Relaxed point defects in Hf12TiN7 (R-3)

Each is one defect in a periodic cell, named by the atoms that it adds and removes. Nearby atoms may have rearranged, and its site needn't be the most stable one. Unless it was free, the lattice is the bulk crystal's, which may come from another functional.

One interstitial Co atom (CoHf48N28Ti4), relaxed in PBEsol with the lattice free:
81
Lattice="5.7411 -9.8769 0.011 5.704 9.8556 -0.0106 0.0498 -26.3214 10.4409" pbc="T T T"
Ti 5.707 -9.854 0.045
Hf 8.379 0.77 0.035
Hf 5.308 1.588 0.034
Hf 7.404 3.816 0.014
Hf 4.414 4.497 0.007
Hf 6.568 6.849 0.034
Hf 2.173 2.272 0.054
N 5.314 -11.587 1.291
N 7.441 -9.351 1.295
N 4.424 -8.627 1.308
N 5.748 -3.264 1.316
N 6.997 2.057 1.314
N 3.977 2.801 1.309
N 6.134 5.027 1.311
Hf 4.891 -13.418 2.562
Hf 7.041 -11.077 2.565
Hf 4.046 -10.38 2.601
Hf 9.234 -8.823 2.577
Hf 6.116 -8.15 2.606
Hf 3.047 -7.331 2.556
Ti 11.429 -6.558 2.575
Hf 8.408 -5.792 2.642
Hf 5.362 -4.996 2.636
Hf 2.212 -4.284 2.618
Hf 7.436 -2.75 2.644
Hf 4.447 -2.038 2.632
Hf 6.557 0.29 2.647
N 5.273 -18.158 3.872
N 7.45 -15.921 3.856
N 4.46 -15.188 3.887
N 5.779 -9.918 3.91
N 7.044 -4.507 3.925
N 4.031 -3.742 3.893
N 6.166 -1.531 3.934
Hf 6.974 -17.622 5.123
Hf 9.337 -15.337 5.11
Hf 4.896 -19.986 5.196
Hf 4.03 -16.939 5.185
Hf 6.149 -14.71 5.183
Hf 3.098 -13.898 5.169
Ti 0.068 -13.109 5.203
Hf 7.474 -9.395 5.245
Hf 6.654 -6.324 5.23
Hf 8.435 -12.389 5.263
Hf 5.367 -11.618 5.265
Hf 2.22 -10.878 5.275
Hf 4.518 -8.712 5.265
N 5.399 -24.747 6.496
N 7.497 -22.511 6.498
N 4.482 -21.791 6.51
Co 8.813 -17.157 6.543
N 5.709 -16.413 6.528
N 6.229 -8.167 6.549
N 7.057 -11.131 6.556
N 4.053 -10.394 6.561
Hf 5.072 -26.613 7.83
Hf 7.095 -24.216 7.792
Hf 4.083 -23.575 7.781
Hf 9.299 -22.017 7.807
Hf 6.16 -21.314 7.796
Hf 3.119 -20.519 7.809
Ti 0.09 -19.756 7.85
Hf 5.365 -18.153 7.862
Hf 2.292 -17.509 7.861
Hf 7.372 -15.892 7.939
Hf 4.417 -15.211 7.868
Hf 6.607 -12.883 7.899
Hf 8.479 -19.034 7.953
N 5.361 -31.337 9.145
N 7.524 -29.115 9.133
N 5.765 -23.04 9.12
N 4.522 -28.379 9.151
N 7.038 -17.677 9.189
N 4.043 -16.943 9.168
N 6.122 -14.685 9.199
Hf 4.891 -33.146 10.438
Hf 7.092 -30.81 10.427
Hf 4.101 -30.128 10.444
Hf 9.315 -28.585 10.411
Hf 6.212 -27.891 10.424
Hf 3.125 -27.07 10.425
